Relaxed structures: amorphous Al0.9Y0.1O1.09N0.27 on 4H-SiC

The learned potential PET-MAD made the insulator by melting and quenching. DFT then relaxed each cell, the stacks only partly.

A cell of the glass alone (Al47N14O57Y5), relaxed in r2SCAN:
123
Lattice="11.5383 -0.1456 -0.3414 -0.1456 11.1932 -0.0919 -0.3414 -0.0919 11.3395" pbc="T T T"
Al 9.54 2.621 -0.264
N 11.248 3.036 -0.163
O 5.983 5.198 -0.218
Al 5.05 0.95 -0.114
O 8.374 7.437 -0.148
O 5.048 8.932 -0.134
N 6.036 2.504 -0.014
Al 4.815 3.842 0.347
Al 9.105 5.72 0.319
Al 9.119 8.93 0.516
Al 0.325 6.23 0.556
Al 2.172 0.314 1.171
O 1.188 7.555 1.208
O 7.743 9.757 1.249
O 5.687 0.098 1.305
Y 7.758 0.829 1.29
O 5.816 7.274 1.322
Y 3.381 8.024 1.34
Al 6.023 9.268 1.398
O 9.272 2.619 1.532
Al 11.02 3.547 1.54
N 10.697 5.387 1.534
O 2.074 9.822 1.542
O 10.548 9.272 1.557
O 7.881 5.31 1.692
O 0.599 0.814 1.917
O 4.631 4.618 1.889
Al 6.12 5.678 1.964
Al 0.724 8.877 2.395
Al 10.818 10.861 2.407
O 2.997 1.153 2.497
N 4.994 9.354 2.855
N 9.388 0.394 3.136
Al 9.694 2.21 3.245
Al 10.926 6.217 3.159
Al 1.553 1.816 3.332
Al 8.114 5.042 3.437
Y 4.659 0.263 3.452
N -0.103 2.86 3.526
O 3.04 7.519 3.56
O 5.608 2.283 3.698
O 2.34 3.408 3.724
O 0.431 7.748 3.731
O 9.257 6.429 3.789
O 0.507 10.281 3.812
N 6.336 5.496 3.852
N 8.562 3.345 4.13
Y 4.326 4.08 4.093
Al 4.15 8.698 4.248
O 0.577 5.525 4.489
Al 8.535 10.843 4.542
Al 7.031 2.414 4.644
Al 0.916 3.861 4.678
Al 1.83 6.81 4.67
O 7.865 9.227 4.773
Al 8.822 7.667 4.949
O 3.254 10.09 4.889
O 7.312 0.68 5.116
O 1.871 1.153 5.153
Al 1.584 10.576 5.17
Al 6.08 6.441 5.349
O 3.174 5.741 5.439
O 5.192 8.067 5.612
O 10.271 8.311 5.667
Al 8.819 3.566 6.019
O 7.525 7.153 5.992
O 9.603 10.841 5.956
O 9.916 4.883 6.21
O 1.696 7.513 6.33
Al 6.775 8.991 6.287
N 7.124 2.957 6.384
N 3.928 3.246 6.429
N 1.217 3.616 6.483
Al 2.461 2.088 6.607
O 10.072 2.432 6.839
Al 2.769 4.615 6.761
O 5.493 5.719 6.839
O 1.038 9.988 6.832
Al 6.905 0.984 6.937
Al 0.284 8.301 6.893
O 5.858 10.477 6.914
Al 11.18 3.878 6.988
Al 9.664 9.328 7.072
Al 9.811 0.811 7.35
Al 5.551 3.29 7.298
Y 3.778 7.334 7.359
O 8.042 8.995 7.654
O 5.54 1.599 7.86
Al 4.613 0.133 8.066
O 8.213 0.721 8.091
N 2.837 0.919 8.106
N 10.816 8 8.138
Al 6.547 5.901 8.246
O 2.816 5.552 8.284
O 3.637 9.46 8.276
Al 2.006 10.401 8.343
O 10.171 10.694 8.36
O 10.946 4.733 8.518
O 8.236 6.417 8.617
O 6.213 4.212 8.726
Al 10.055 6.304 8.706
N 5.767 7.422 9.121
O 0.986 2.739 9.186
Al 7.626 8.011 9.357
Al 11.008 9.396 9.362
Al 8.377 10.793 9.421
Al 5.217 9.354 9.61
Al 2.461 2.01 9.674
O 5.009 -0.091 9.792
O 7.013 9.674 9.805
O 1.094 10.094 9.791
Al 2.643 5.267 10.016
Al 0.137 3.877 10.163
O 9.476 9.47 10.324
O 3.26 3.6 10.371
Al 6.573 3.741 10.381
O 10.16 6.24 10.482
O 8.534 0.92 10.739
O 8.279 4.036 10.68
O 3.424 6.565 10.848
O 1.109 5.207 10.869
Al 5.166 6.896 10.876
O 2.847 0.998 11.16

A cell of the glass alone (Al47N14O57Y5), relaxed in r2SCAN:
123
Lattice="11.2484 -0.1902 -0.063 -0.1902 11.1257 -0.0165 -0.063 -0.0165 11.5145" pbc="T T T"
Al 9.272 3.488 0.384
O 8.005 4.685 0.444
O 2.174 3.644 0.497
N 5.091 3.858 0.51
Al 6.336 7.928 0.57
Al 3.487 4.755 0.728
Al 0.913 0.329 1.025
O 6.231 6.255 1.074
O 9.464 9.982 1.051
Al 9.036 0.561 1.228
Al 4.179 1.246 1.168
O 4.978 10.892 1.256
O 8.52 2.281 1.368
N 10.709 4.212 1.389
N 10.813 7.404 1.353
O 2.492 0.906 1.548
Al 1.365 8.144 1.485
O 10.832 1.147 1.576
O 0.818 9.871 1.771
O 6.668 8.806 2.039
Al 7.366 5.23 2.052
Al 10.294 5.861 2.13
Al 10.395 9.054 2.314
Al 5.126 3.749 2.393
Al 11.029 2.702 2.53
O 3.902 5.13 2.469
Al 6.184 10.451 2.537
O 7.713 0.455 2.595
O 4.297 2.217 2.651
N 8.528 6.312 2.868
N 2.155 7.516 3.04
Al 2.631 1.67 3.169
Al 7.922 2.261 3.166
N 6.765 3.863 3.185
Al 7.757 7.978 3.158
O 8.983 9.143 3.448
N 1.287 2.743 3.526
O 9.67 2.733 3.675
O 10.901 5.851 3.84
Al 3.241 6.171 3.774
Y 3.305 9.421 4.032
O 5.452 10.115 4.098
O -0.041 9.008 4.163
O 2.993 0.421 4.328
Al 0.731 7.433 4.288
Al 9.232 5.921 4.516
O 6.891 8.02 4.656
O 4.089 7.367 4.852
O 7.455 2.118 4.974
Al 1.751 3.577 4.996
O 2.771 4.982 4.976
Al 9.647 9.055 5.155
Al 9.942 3.257 5.339
Al 6.935 3.918 5.274
O 8.69 4.524 5.42
O 5.824 5.37 5.531
Al 5.706 7.088 5.486
O 9.29 7.261 5.556
Al 6.53 9.673 5.566
O 0.311 4.11 5.945
Al 2.717 0.734 6.044
O 2.793 2.539 6.016
O 1.171 7.141 5.953
O 2.462 9.63 6
N 8.33 10.299 5.98
Al 7.895 0.972 6.295
O 9.722 1.893 6.391
O 6.207 0.07 6.5
O 1.022 0.406 6.566
Al 1.011 5.61 6.82
O 5.627 8.42 6.759
Y 4.118 4.081 6.928
N 10.48 8.944 6.932
Al 0.912 9.754 6.934
O 6.368 3.457 6.996
Al 9.865 7.223 7.236
Y 3.107 7.799 7.219
Al 11.117 1.292 7.255
O 3.637 0.561 7.599
Al 9.231 10.041 7.626
O 10.795 5.75 7.748
N 2.594 5.608 7.751
Al 5.227 0.011 7.885
O 7.714 1.455 8.201
O 8.361 7.227 8.169
O 10.231 0.304 8.443
Al 7.366 3.217 8.412
O 1.584 9.246 8.459
O 0.722 2.248 8.643
O 8.686 4.387 8.695
Y 6.376 8.241 8.955
O 8.164 9.797 8.99
O 4.15 7.837 9.06
N 3.629 3.358 9.171
Al 10.47 4.615 9.242
Y 2.595 1.333 9.423
Al 2.606 4.89 9.43
Al 8.301 6 9.388
Al 7.557 0.21 9.481
N 5.65 10.623 9.479
Al 10.77 1.359 9.811
O 6.502 3.361 9.936
O 6.624 6.101 9.889
O 0.9 4.949 10.007
Al 1.213 9.545 10.16
O 9.87 6.062 10.273
O 10.554 8.895 10.288
Al 4.871 2.941 10.423
N 10.296 3.003 10.479
O 2.793 10.385 10.525
Al 3.377 7.603 10.616
O 0.682 0.438 10.748
Al 8.937 9.552 10.832
O 8.624 0.3 10.907
O 3.389 5.836 10.851
Al 4.507 10.363 10.947
O 4.368 1.334 10.96
Al 10.944 7.303 11.009
O 7.558 8.417 11.009
Al 6.353 4.903 11.171
N 1.607 7.963 11.154
O 4.724 8.535 11.446
Al 0.517 4.02 11.499

A cell of the glass alone (Al47N14O57Y5), relaxed in r2SCAN:
123
Lattice="10.9872 -0.0379 -0.0903 -0.0379 11.4576 -0.0211 -0.0903 -0.0211 11.1427" pbc="T T T"
O 10.13 2.986 0.002
Al 6.66 5.935 0.081
O 7.049 7.668 0.118
O 0.059 0.426 0.252
N 5.943 0.977 0.714
Al 3.559 3.641 0.75
O 1.73 3.664 0.672
Al 4.081 0.57 0.765
O 3.259 5.442 1.135
Al 6.138 10.575 1.056
Al 1.472 5.435 1.174
O 1.537 7.534 1.333
O 8.862 0.273 1.362
O 9.151 6.74 1.449
O 4.33 10.348 1.385
O 5.219 3.687 1.511
O 10.31 9.309 1.481
O 3.368 1.914 1.573
Al 6.29 2.321 1.95
O 6.684 5.984 1.911
Al 7.567 7.706 1.872
Y 10.148 1.943 2.01
O 7.926 3.081 2.049
N 7.232 9.611 2.129
Al 8.989 10.238 2.29
O 0.375 5.077 2.531
Al 0.768 8.672 2.544
Al 7.532 4.635 2.778
Al 10.131 6.209 2.773
Y 4.525 5.438 2.926
Al 3.766 9.491 2.896
O 1.048 1.448 3.145
Al 2.608 2.315 3.105
O 4.289 7.812 3.263
N 2.007 9.826 3.396
O 2.793 4.004 3.453
O 6.223 1.511 3.632
O 8.927 5.225 3.696
O 7.874 7.889 3.686
N -0.005 7.55 3.843
O 5.03 10.346 3.808
O 6.305 4.302 3.938
Al 6.683 9.464 4.04
O 9.64 9.933 4.033
Al 1.769 0.103 4.188
O 9.358 1.216 4.165
Al 4.957 0.504 4.487
N 3.295 1.298 4.517
Al 9.413 8.156 4.485
Al 7.679 1.299 4.658
Y 1.128 5.007 4.677
O 7.414 10.932 4.863
Al 4.6 7.644 5.017
Al 9.988 11.316 5.167
N 4.567 5.866 5.341
Al 8.903 5.29 5.477
O 6.039 8.557 5.485
Al 5.868 4.639 5.573
Y 1.475 8.719 5.716
N 0.78 11.265 5.697
O 10.373 4.375 5.822
O 9.253 6.995 5.822
Al 3.346 2.502 6.016
O 1.887 6.564 5.974
O 3.622 8.647 6.107
O 5.359 0.222 6.188
O 2.404 3.972 6.188
O 5.04 3.142 6.264
O 7.435 4.887 6.376
N 7.585 1.662 6.546
Al 3.222 5.545 6.537
Al 7.277 11.205 6.624
O 9.201 11.157 6.855
Al 5.22 9.036 7.111
Al 1.086 0.839 7.263
O 10.77 2.043 7.309
O 10.558 8.741 7.269
Al 6.203 2.466 7.438
N 2.901 1.437 7.501
Al 9.711 7.217 7.531
Al 4.327 0.294 7.571
Al 10.707 3.958 7.56
O 6.779 9.912 7.635
Al 9.002 1.901 7.76
O 10.797 5.934 7.925
O 4.151 10.149 8.133
Al 10.132 10.236 8.108
O 3.777 5.521 8.202
O 8.126 6.784 8.209
N 9.051 3.681 8.337
Al 7.759 5.024 8.328
O 5.32 7.839 8.428
O 6.23 3.927 8.502
O 0.663 11.113 8.523
O 5.467 1.275 8.635
O 0.981 4.08 8.993
Al 4.723 4.455 9.228
Y 7.42 8.601 9.34
Al 3.03 1.776 9.353
Al 0.873 5.799 9.356
Al 4.076 7.015 9.368
N 8.175 1.446 9.696
O 2.187 6.89 9.678
N 9.223 10.171 9.729
O 1.376 1.738 9.835
Al 4.236 10.058 9.883
Al 6.47 0.78 10.081
O 3.832 3.206 10.098
Al 8.649 3.289 10.116
O 9.757 7.656 10.085
Al 1.238 11.402 10.25
N 3.249 0.119 10.298
O 5.076 5.786 10.32
O 6.004 10.38 10.334
N 7.978 5.026 10.436
Al 0.643 3.148 10.488
O 3.779 8.488 10.514
O 1.084 9.529 10.637
Al 9.294 0.284 10.714
Al 10.325 9.151 10.813
Al 9.406 6.166 10.921
O 0.129 5.615 10.972
Al 2.103 8.139 10.954

A cell of the glass alone (Al47N14O57Y5), relaxed in r2SCAN:
123
Lattice="11.3634 -0.1464 0.0951 -0.1464 11.4851 -0.2131 0.0951 -0.2131 11.7048" pbc="T T T"
Al 5.879 3.761 0.232
O 4.169 4.096 0.433
Al 8.908 2.419 0.488
Al 3.653 5.95 0.459
N 6.786 5.307 0.612
Al 6.245 7.077 0.606
N 1.875 5.775 0.664
O 5.988 10.049 0.818
N 3.555 10.574 0.856
O 0.717 11.339 0.919
O 7.036 2.449 0.999
O 10.077 1.302 1.233
N 1.505 2.813 1.165
Al 7.648 9.864 1.181
N 4.577 7.282 1.319
Al 5.252 0.057 1.485
Al 9.137 7.304 1.52
O 10.614 8.18 1.482
Al 4.581 9.152 1.556
Al 0.449 1.489 1.715
O 7.472 8.069 1.683
Al 2.096 10.837 1.81
Al 1.496 4.441 1.962
O 9.233 3.362 2.141
O 8.203 10.952 2.324
Al 6.972 5.189 2.546
O 8.706 5.885 2.474
Y 0.994 7.436 2.455
O 0.094 5.369 2.701
Al 6.711 2.156 2.818
O 1.915 9.414 2.847
N 5.542 0.819 3.044
Al 9.627 1.772 2.972
O 5.986 3.747 3.092
Al 9.845 4.697 3.052
Al 4.535 7.2 3.274
N 5.222 8.95 3.273
O 2.561 0.413 3.448
Al 6.904 8.047 3.519
O 2.352 4.232 3.568
N 11.298 1.419 3.652
N 6.179 6.36 3.662
O 2.866 6.915 3.743
N 8.1 1.803 4.009
Al 7.916 -0.026 4.14
Al 4.171 0.762 4.219
O 8.426 8.288 4.242
Al 2.222 10.42 4.285
Al 5.031 3.742 4.75
O 0.103 7.594 4.706
O 9.682 4.636 4.803
Al 2.588 5.532 4.806
O 9.271 10.977 4.84
Al 5.26 9.662 5.003
O 6.882 10.435 5.023
Al 10.976 0.245 5.082
Y 1.554 2.795 5.094
O 0.679 10.504 5.114
N 3.956 2.303 5.213
N 3.752 10.695 5.201
O 4.282 5.266 5.339
Al 10.907 5.851 5.405
Al 8.581 9.443 5.514
O 6.535 4.226 5.616
Al 6.013 6.042 5.576
O 5.492 7.915 5.62
Y 8.306 3.096 5.898
N 1.104 5.098 5.873
Al 0.258 8.908 5.914
O 11.065 1.503 6.322
O 10.099 9.232 6.635
O 6.26 1.375 6.8
Al 4.466 1.619 6.837
O 7.087 6.474 7.034
O 7.775 8.947 7.038
O 10.214 6.188 7.059
Al 6.189 8.203 7.217
O 5.549 10.027 7.173
O 1.412 8.685 7.285
Al 0.366 5.306 7.595
Y 3.447 9.979 7.588
Al 6.786 -0.115 7.666
O 1.729 2.546 7.704
Al 0.033 2.311 7.8
Al 8.643 6.405 7.923
O 8.34 11.186 7.941
O 3.482 0.623 7.954
O 10.644 3.789 7.989
O 7.978 2.877 8.113
Al 9.156 9.5 8.099
O 4.595 2.854 8.177
O 4.838 7.787 8.232
Al 6.291 2.448 8.549
Al 1.09 7.884 8.843
Al 3.015 2.246 8.914
N 1.074 6.125 9.022
O 8.882 7.887 8.967
O 6.326 0.718 9.183
O 10.321 1.748 9.223
Al 9.317 3.432 9.152
O 8.556 5.192 9.266
O 10.11 10.317 9.447
Al 9.374 0.339 9.548
Al 4.631 7.895 9.908
O 3.981 9.655 9.857
O 2.498 3.685 10.072
O 1.013 8.863 10.217
O 6.38 2.948 10.341
Al 2.068 5.432 10.359
O 3.712 6.442 10.489
Al 8.171 7.95 10.528
O 3.089 1.241 10.556
O 6.39 7.635 10.692
Al 6.725 1.223 10.801
Al 3.767 11.139 10.819
O 8.442 0.91 10.943
O 9.216 3.536 11.013
Al 8.326 5.06 11.039
O 8.921 6.651 11.505
O 8.666 9.323 11.461
Y 10.937 9.637 11.468
O 5.347 0.611 11.632
Al 2.805 2.767 11.568

A cell of the glass alone (Al47N14O57Y5), relaxed in r2SCAN:
123
Lattice="11.1051 0.1121 -0.1189 0.1121 11.6569 -0.0969 -0.1189 -0.0969 11.3275" pbc="T T T"
O 7.179 3.939 0.018
Al 1.919 7.664 -0.001
O 5.08 8.776 0.28
Y 5.796 1.162 0.602
O 3.421 0.444 0.679
Al 8.679 10.09 0.696
Al 11.013 3.359 1.208
O 4.089 4.257 1.256
O 10.792 5.146 1.295
O 8.681 8.284 1.346
Al 1.868 0.947 1.413
O 6.605 6.15 1.42
Al 10.499 8.36 1.358
O 2.685 8.025 1.552
O 7.492 11.053 1.612
O 10.259 10.095 1.693
O 1.523 2.686 1.835
Y 7.754 3.901 2.187
O 9.749 2.935 2.31
Al 7.704 7.219 2.311
Al 2.847 3.689 2.381
Y 4.564 9.277 2.492
N 6.705 1.877 2.64
O 1.113 0.11 2.691
Y 4.744 5.906 2.74
Al 10.568 5.824 2.886
N 0.179 7.427 2.889
O 8.79 6.02 3.028
Al 2.071 7.151 3.013
Al 10.868 11.126 2.957
N 2.43 5.314 3.064
Al 7.656 0.376 3.227
O 3.644 2.454 3.385
O 6.458 7.928 3.414
O 9.422 0.514 3.59
Al 5.452 2.631 3.737
N 5.923 4.419 3.693
O 3.725 7.679 3.804
O 4.844 10.8 3.828
N 10.993 4.921 4.445
Y 10.116 2.536 4.508
Al 0.055 8.16 4.543
O 0.133 9.942 4.517
Al 1.727 4.922 4.694
O 8.528 4.046 4.932
O 7.267 11.535 4.872
O 1.618 7.414 5.023
Al 3.266 1.976 5.14
Al 6.936 4.82 5.076
Al 6.632 7.884 5.209
Al 5.291 0.034 5.31
N 5.137 1.9 5.4
Al 9.505 5.722 5.364
O 2.169 3.342 5.538
O 7.57 6.407 5.475
Al 3.417 7.415 5.609
O 3.29 5.627 5.68
N 10.307 7.442 5.826
O 3.055 0.45 5.962
O 5.059 8.136 6.048
O 0.081 0.865 6.115
O 7.61 8.985 6.13
Al 0.056 10.768 6.103
Al 7.845 10.745 6.377
O 6.61 4.086 6.614
O 9.612 10.278 6.572
O 9.11 2.195 6.762
Al 9.212 8.491 6.845
Al 5.415 2.849 6.932
Al 2.824 4.444 6.895
Al 1 7.152 6.859
O 5.716 10.868 6.882
Al 8.244 3.632 7.088
O 9.463 5.002 7.12
O 2.666 7.895 7.17
O 1.271 5.366 7.311
O 1.271 10.417 7.289
Al 2.632 11.574 7.422
Al 10.567 1.641 7.504
Al 4.951 9.242 7.483
N 4.013 3.548 7.789
Al 11.032 4.7 8.035
O 3.55 10.142 8.116
O 6.248 1.873 8.16
O 7.803 11.215 8.167
O 0.515 8.083 8.344
O 0.35 2.88 8.357
N 8.873 7.69 8.461
Al 2.057 9.084 8.506
Al 6.03 0.17 8.551
O 7.954 3.954 8.844
O 10.323 0.601 8.911
Al 8.667 5.679 8.909
N 2.567 1.07 9.028
N 5.653 8.443 9.006
Al 3.755 2.52 9.219
N 10.441 5.678 9.433
Al 10.497 7.553 9.404
Al 7.421 8.038 9.446
Al 8.694 0.163 9.585
Al 6.885 2.807 9.797
O 2.8 7.977 9.914
Al 1.173 2.309 9.973
O 1.711 10.317 9.995
N 5.208 11.32 9.987
O 7.407 6.342 10.057
Al 3.277 11.424 10.147
O 2.586 3.411 10.22
Al 4.469 7.604 10.186
O 5.138 2.55 10.345
Al 0.209 11.208 10.274
O 7.6 1.27 10.391
Al 5.81 9.71 10.45
O 4.684 5.855 10.592
O 7.531 9.41 10.612
O 9.665 10.811 10.668
O 0.079 3.386 10.945
Al 3.326 4.736 11.064
Al 0.18 5.245 11.11
Al 6.375 5.434 11.124
O 0.756 0.944 11.228
O 1.902 5.752 11.223
N -0.01 7.692 11.22

A cell of the glass alone (Al47N14O57Y5), relaxed in r2SCAN:
123
Lattice="11.2557 -0.0628 -0.2244 -0.0628 11.3833 -0.2598 -0.2244 -0.2598 11.2533" pbc="T T T"
Al 0.821 4.607 -0.106
N 1.537 8.469 -0.032
N 4.469 2.363 0.114
O 9.242 1.665 0.373
O 3.999 9.871 0.466
Y 1.093 10.741 0.482
O 8.172 6.573 0.642
O 10.218 9.841 0.762
Al 5.24 3.886 0.881
Al 9.936 6.182 0.921
O 6.985 4.24 1.091
O 1.966 1.504 1.186
Al 4.167 6.675 1.346
N 6.209 0.513 1.464
O 1.191 4.309 1.588
O 4.042 4.961 1.569
Al 4.931 10.674 1.699
Al 1.328 8.013 1.796
Al 3.667 1.829 1.969
Al 9.316 1.496 2.056
N 10.893 7.278 2.095
O 5.5 7.467 2.141
O 9.807 4.891 2.163
O 2.652 6.91 2.185
Al 7.335 7.168 2.164
Al 1.125 2.653 2.271
Al 10.053 8.932 2.317
O 8.239 8.692 2.363
O 1.457 9.7 2.378
Al 8.105 4.403 2.59
Al 6.592 1.743 2.735
O 5.14 2.818 2.679
Al 2.52 5.043 2.713
O 3.675 0.216 2.817
O 11.033 1.66 2.786
O 5.868 9.837 2.964
O 8.632 0.149 3.064
N 8.222 2.632 3.052
O 2.703 3.033 3.065
Al 7.605 10.114 3.209
N 7.464 5.896 3.411
Al 10.781 5.817 3.464
Al 2.439 10.562 3.541
Al 4.945 8.457 3.579
O 10.494 9.574 3.844
O 1.253 5.536 3.945
O 3.478 9.268 4.143
Al 4.338 3.481 4.214
O 3.623 5.117 4.263
O 6.588 1.136 4.434
Al 8.387 1.477 4.547
O 1.541 0.265 4.823
Al -0.018 1.134 4.79
Al 6.343 5.956 4.811
O 7.947 9.767 4.939
O 5.374 7.489 4.952
O 5.838 4.161 5.056
O 3.987 2.013 5.183
N 10.296 5.419 5.201
Al 2.364 5.797 5.329
Al 9.764 9.891 5.347
N 9.757 0.493 5.58
Al 5.304 0.921 5.614
O 5.393 10.614 5.584
O 0.458 2.611 5.657
O 8.205 2.534 6.09
Al 9.133 6.421 6.116
Al 6.63 3.271 6.342
Al 0.06 4.241 6.338
O 7.358 6.172 6.254
O 2.586 7.288 6.25
O 9.573 8.17 6.289
Al 6.888 10.038 6.284
Y 4.099 9.008 6.378
Y 2.311 1.569 6.573
O 1.853 4.674 6.593
O 5.776 1.857 7.029
Al 8.874 1.178 7.061
O 3.152 11.066 7.14
O -0.141 10.01 7.404
O 7.74 -0.079 7.553
Al 10.591 8.354 7.696
N 6.145 9.258 7.737
O 6.347 4.241 7.768
O 9.077 6.028 7.939
Al 7.306 5.679 7.981
Al 2.388 7.287 8.001
N -0.076 4.139 8.233
O 3.11 2.855 8.338
O 0.806 1.308 8.373
Al 2.092 4.417 8.404
O 0.655 7.292 8.446
O 3.313 5.823 8.514
O 9.35 1.713 8.659
Al 10.929 2.447 8.721
Al 6.654 10.92 8.74
Al 0.45 11.056 8.666
N 3.282 8.668 8.783
Al 3.406 10.493 8.781
Y 5.247 2.771 8.934
Al 9.814 4.899 9.076
Al 6.825 8.331 9.077
N 6.485 6.591 9.367
O 9.954 8.317 9.392
Al 4.701 6.037 9.633
O 4.992 -0.173 9.671
O 1.977 11.058 9.699
O 10.641 10.844 9.816
O 6.863 1.306 9.906
N 8.349 4.042 9.87
O 7.65 9.753 9.872
Al 8.462 2.213 10.204
O 2.055 4.309 10.208
Al 0.105 7.352 10.2
Y 2.213 2.01 10.323
O 5.31 4.542 10.444
Al 9.389 9.738 10.37
O 0.06 2.721 10.65
N 10.686 5.68 10.586
Al 3.065 8.436 10.636
Al 7.146 5.032 10.834
O 3.987 6.939 10.954
Al 5.535 0.794 11.112
